Relaxed structures: BaHf2O5

In BaHf2O5, one Ba atom in 6 (12-fold site) was replaced by Ca or Pb. All runs used one cell of 48 atoms, in which the atoms and the lattice relaxed.

BaHf2O5 (C2/m), relaxed in HSE06:
{"group": "C2/m", "cell": {"a": 18.309, "b": 4.091, "c": 9.819, "beta": 102.05}, "sites": [["Ba", "2a", 0, 0, 0], ["Ba", "4i", 0.1511, 0, 0.5028], ["Hf", "4i", 0.0377, 0.5, 0.7076], ["Hf", "4i", 0.1572, 0.5, 0.1814], ["Hf", "4i", 0.2079, 0.5, 0.8712], ["O", "2d", 0, 0.5, 0.5], ["O", "4i", 0.0386, 0, 0.7242], ["O", "4i", 0.0507, 0.5, 0.191], ["O", "4i", 0.1135, 0.5, 0.9414], ["O", "4i", 0.1495, 0.5, 0.6819], ["O", "4i", 0.1774, 0, 0.162], ["O", "4i", 0.2017, 0.5, 0.3782], ["O", "4i", 0.2377, 0, 0.8997]]}

Ca substituting for Ba (12-fold site) in BaHf2O5 (C2/m), 1 in 6, relaxed in HSE06 (doubtful: the result may have an error that comes from the set-up or the analysis):
48
Lattice="-0.0005 -8.1595 -0.0007 -9.1423 -2.0404 0.0156 2.1072 4.0791 -9.5552" pbc="T T T"
Ba 2.085 -0.007 -9.55
O -0.169 -2 -8.926
O -0.147 1.993 -8.935
O -2.505 -4.079 -8.593
O -2.516 -0.005 -8.613
Hf -2.053 -2.035 -8.3
Hf -2.035 2.03 -8.31
O -4.265 -2.043 -8.075
O -4.185 2.037 -8.042
Hf -4.614 0.006 -7.857
O -6.574 0.191 -7.866
O -6.574 -4.272 -7.836
Hf -4.614 -4.092 -7.848
O 0.973 -0.001 -6.964
Hf 0.768 2.06 -6.86
Hf 0.764 -2.063 -6.85
O 0.637 -4.082 -6.702
O -1.346 -1.979 -6.508
O -1.342 1.975 -6.515
O -4.155 -4.051 -5.971
O -4.179 -0.034 -5.975
Ba -5.134 -6.122 -4.777
Ba -1.515 -4.076 -4.81
O 0.905 -1.962 -4.78
O 0.892 1.957 -4.786
Ba -5.221 -2.043 -4.697
Ba -1.517 -0.008 -4.746
O -2.77 -6.118 -3.563
O -2.787 -2.046 -3.559
O -5.789 -8.082 -3.06
O -5.761 -4.159 -3.066
Hf -7.87 -8.155 -2.832
Hf -7.847 -4.091 -2.819
O -8.083 -6.123 -2.631
O -7.761 -2.041 -2.586
O -0.461 -6.321 -1.68
Hf -2.433 -6.161 -1.653
Hf -2.427 -2.004 -1.657
O -0.452 -1.845 -1.688
O -2.959 -8.162 -1.524
O -2.837 -4.083 -1.495
Hf -5.027 -4.083 -1.258
Hf -5.076 -8.158 -1.245
O -4.593 -6.121 -0.967
O -4.583 -2.043 -0.993
O -6.962 -8.235 -0.571
O -6.924 -4.012 -0.601
Ca -8.537 -2.044 -0.347

Ca substituting for Ba (12-fold site) in BaHf2O5 (C2/m), 1 in 6, relaxed in PBEsol (doubtful: the result may have an error that comes from the set-up or the analysis):
48
Lattice="-0.0006 -8.139 -0.0005 -9.0773 -2.0355 0.0302 2.1077 4.0691 -9.4841" pbc="T T T"
Ba 2.089 -0.006 -9.482
O -0.125 1.974 -8.857
O -0.149 -1.983 -8.845
O -2.463 -4.069 -8.517
O -2.476 -0.005 -8.538
Hf -2.036 -2.03 -8.225
Hf -2.015 2.026 -8.239
O -4.246 -2.037 -8.015
O -4.161 2.032 -7.99
O -6.523 -4.289 -7.789
Hf -4.569 -4.08 -7.783
Hf -4.568 0.005 -7.792
O -6.523 0.218 -7.818
O 1.029 -0.001 -6.904
Hf 0.767 -2.055 -6.803
Hf 0.772 2.052 -6.812
O 0.656 -4.072 -6.624
O -1.336 -1.973 -6.432
O -1.333 1.968 -6.441
O -4.102 -4.038 -5.905
O -4.124 -0.037 -5.91
Ba -5.101 -6.105 -4.756
Ba -1.477 -4.065 -4.757
Ba -5.196 -2.038 -4.66
O 0.885 -1.941 -4.739
Ba -1.486 -0.009 -4.689
O 0.869 1.935 -4.744
O -2.752 -6.101 -3.55
O -2.77 -2.043 -3.547
O -5.734 -8.054 -3.056
O -5.706 -4.155 -3.062
Hf -7.809 -8.135 -2.785
Hf -7.785 -4.08 -2.772
O -8.052 -6.107 -2.592
O -7.689 -2.036 -2.539
O -0.44 -1.826 -1.653
O -0.45 -6.319 -1.643
Hf -2.414 -6.144 -1.639
Hf -2.408 -2 -1.644
O -2.921 -8.141 -1.502
O -2.794 -4.073 -1.477
Hf -4.98 -4.074 -1.252
Hf -5.032 -8.136 -1.239
O -4.566 -6.106 -0.961
O -4.56 -2.037 -0.99
O -6.918 -8.199 -0.568
O -6.876 -4.017 -0.597
Ca -8.475 -2.038 -0.308

Ca substituting for Ba (12-fold site) in BaHf2O5 (C2/m), 1 in 6, relaxed in r2SCAN (doubtful: the result may have an error that comes from the set-up or the analysis):
48
Lattice="-0.0004 -8.1662 -0.0002 -9.0995 -2.0419 0.0441 2.1269 4.0829 -9.5439" pbc="T T T"
O -0.127 -1.997 -8.899
O -0.102 1.991 -8.911
O -2.448 -4.082 -8.552
O -2.46 -0.005 -8.574
Hf -2.01 -2.036 -8.271
Hf -1.99 2.032 -8.284
O -4.23 -2.044 -8.041
O -4.14 2.039 -8.032
O -6.513 -4.316 -7.824
Hf -4.556 -4.096 -7.817
Hf -4.554 0.008 -7.824
O -6.511 0.231 -7.849
O 1.078 -0.001 -6.951
Hf 0.801 -2.064 -6.838
Hf 0.806 2.061 -6.848
O 0.694 -4.086 -6.66
O -1.304 -1.975 -6.476
O -1.298 1.97 -6.485
O -4.129 -4.062 -5.936
O -4.145 -0.025 -5.939
Ba -5.258 -6.125 -4.801
Ba -1.545 -4.081 -4.783
O 0.998 -1.945 -4.781
O 0.98 1.939 -4.786
Ba -5.33 -2.045 -4.714
Ba -1.565 -0.006 -4.707
O -2.805 -6.117 -3.552
O -2.812 -2.054 -3.548
O -5.734 -8.088 -3.041
O -5.707 -4.162 -3.047
Hf -7.815 -8.165 -2.786
Hf -7.792 -4.09 -2.773
O -8.033 -6.127 -2.622
O -7.698 -2.042 -2.546
O -0.46 -6.332 -1.694
Hf -2.429 -6.164 -1.655
Hf -2.42 -2.007 -1.656
O -0.448 -1.839 -1.699
O -2.924 -8.168 -1.507
O -2.798 -4.086 -1.477
Hf -5.038 -8.164 -1.227
Hf -4.988 -4.087 -1.241
O -4.564 -2.044 -0.969
O -4.573 -6.126 -0.943
O -6.931 -8.225 -0.563
O -6.89 -4.031 -0.591
Ca -8.507 -2.044 -0.289
Ba -0.015 -4.089 -0.002

Pb substituting for Ba (12-fold site) in BaHf2O5 (C2/m), 1 in 6, relaxed in HSE06 (doubtful: the result may have an error that comes from the set-up or the analysis):
48
Lattice="0.0001 -8.1819 0.0002 -9.1857 -2.0454 0.0091 2.1099 4.0911 -9.5755" pbc="T T T"
Ba 2.04 0 -9.508
O -0.152 -2.005 -8.96
O -0.149 2.01 -8.958
O -2.513 -4.088 -8.635
O -2.515 0.003 -8.636
Hf -2.044 -2.04 -8.326
Hf -2.042 2.046 -8.327
O -4.21 -2.043 -8.051
O -4.2 2.048 -8.011
Hf -4.609 -4.087 -7.835
Hf -4.61 0.002 -7.844
O -6.564 -4.029 -7.651
O -6.565 -0.058 -7.661
O 0.711 0.003 -6.923
Hf 0.749 -2.058 -6.823
Hf 0.747 2.064 -6.832
O 0.711 -4.088 -6.723
O -1.372 -2.049 -6.522
O -1.375 2.055 -6.523
O -4.105 -4.075 -5.966
O -4.104 -0.011 -5.975
Ba -5.149 -6.136 -4.786
Ba -1.566 -4.084 -4.803
Ba -5.201 -2.041 -4.769
O 0.881 -1.957 -4.763
Ba -1.548 -0.001 -4.819
O 0.867 1.962 -4.769
O -2.826 -6.135 -3.576
O -2.842 -2.041 -3.575
O -5.826 -8.147 -3.064
O -5.807 -4.12 -3.066
Hf -7.903 -8.144 -2.845
Hf -7.888 -4.124 -2.833
O -8.027 -6.135 -2.656
O -7.886 -2.042 -2.521
O -0.496 -6.22 -1.752
O -0.494 -1.961 -1.76
Hf -2.481 -6.162 -1.673
Hf -2.479 -2.016 -1.678
O -2.979 -8.18 -1.536
O -2.902 -4.089 -1.515
Hf -5.106 -8.179 -1.241
Hf -5.074 -4.089 -1.248
O -4.623 -6.134 -0.982
O -4.622 -2.043 -0.988
O -6.997 -8.214 -0.553
O -6.97 -4.058 -0.571
Pb -8.732 -2.034 -0.385

Pb substituting for Ba (12-fold site) in BaHf2O5 (C2/m), 1 in 6, relaxed in PBEsol (doubtful: the result may have an error that comes from the set-up or the analysis):
48
Lattice="-0.0001 -8.1642 0.0001 -9.1338 -2.0412 0.0181 2.1076 4.0822 -9.4907" pbc="T T T"
Ba 2.051 0 -9.435
O -0.14 -2 -8.867
O -0.137 2.005 -8.868
O -2.481 -4.079 -8.551
O -2.483 0.003 -8.553
Hf -2.037 -2.036 -8.242
Hf -2.033 2.042 -8.244
O -4.201 -2.039 -7.984
O -4.187 2.044 -7.942
Hf -4.573 -4.077 -7.763
Hf -4.573 0.001 -7.773
O -6.526 -4.038 -7.59
O -6.528 -0.041 -7.601
O 0.722 0.003 -6.859
Hf 0.74 -2.053 -6.773
Hf 0.738 2.058 -6.78
O 0.699 -4.08 -6.656
O -1.378 -2.041 -6.438
O -1.381 2.046 -6.44
O -4.055 -4.061 -5.897
O -4.055 -0.016 -5.906
Ba -5.101 -6.122 -4.756
Ba -1.501 -0.002 -4.754
Ba -1.514 -4.075 -4.741
Ba -5.158 -2.037 -4.724
O 0.848 -1.951 -4.716
O 0.833 1.955 -4.722
O -2.801 -6.12 -3.561
O -2.819 -2.039 -3.559
O -5.78 -8.122 -3.064
O -5.76 -4.119 -3.066
Hf -7.852 -8.131 -2.799
Hf -7.836 -4.111 -2.789
O -8.008 -6.121 -2.605
O -7.834 -2.038 -2.496
O -0.486 -6.213 -1.709
Hf -2.465 -6.149 -1.655
Hf -2.463 -2.011 -1.659
O -0.484 -1.95 -1.717
O -2.947 -8.162 -1.517
O -2.865 -4.08 -1.494
Hf -5.069 -8.16 -1.239
Hf -5.034 -4.081 -1.247
O -4.603 -6.121 -0.982
O -4.605 -2.039 -0.991
O -6.96 -8.185 -0.553
O -6.93 -4.059 -0.571
Pb -8.696 -2.032 -0.329

Pb substituting for Ba (12-fold site) in BaHf2O5 (C2/m), 1 in 6, relaxed in r2SCAN (doubtful: the result may have an error that comes from the set-up or the analysis):
48
Lattice="0.0002 -8.1909 0.0002 -9.1539 -2.0476 0.0322 2.1267 4.0956 -9.5573" pbc="T T T"
Ba 2.065 0.001 -9.496
O -0.118 -2.013 -8.927
O -0.115 2.018 -8.927
O -2.467 -4.093 -8.6
O -2.468 0.003 -8.6
Hf -2.012 -2.043 -8.295
Hf -2.009 2.049 -8.297
O -4.183 -2.045 -8.022
O -4.17 2.051 -7.99
Hf -4.559 -4.092 -7.801
Hf -4.559 0.002 -7.809
O -6.513 -4.048 -7.613
O -6.513 -0.043 -7.621
O 0.758 0.003 -6.906
Hf 0.769 -2.06 -6.811
Hf 0.767 2.066 -6.819
O 0.757 -4.093 -6.688
O -1.349 -2.052 -6.489
O -1.351 2.058 -6.491
O -4.065 -4.079 -5.933
O -4.062 -0.011 -5.942
Ba -5.21 -6.142 -4.802
Ba -1.555 -4.089 -4.758
Ba -5.259 -2.043 -4.778
O 0.921 -1.946 -4.754
Ba -1.538 -0.001 -4.774
O 0.905 1.951 -4.759
O -2.848 -6.141 -3.567
O -2.862 -2.045 -3.565
O -5.786 -8.154 -3.052
O -5.767 -4.126 -3.054
Hf -7.861 -8.156 -2.807
Hf -7.846 -4.125 -2.796
O -7.998 -6.141 -2.642
O -7.846 -2.044 -2.495
O -0.497 -6.231 -1.762
O -0.494 -1.96 -1.77
Hf -2.48 -6.169 -1.674
Hf -2.477 -2.018 -1.677
O -2.952 -8.189 -1.522
O -2.871 -4.093 -1.499
Hf -5.079 -8.188 -1.229
Hf -5.045 -4.094 -1.237
O -4.611 -6.141 -0.968
O -4.611 -2.046 -0.974
O -6.947 -4.072 -0.564
O -6.976 -8.214 -0.548
Pb -8.719 -2.036 -0.343
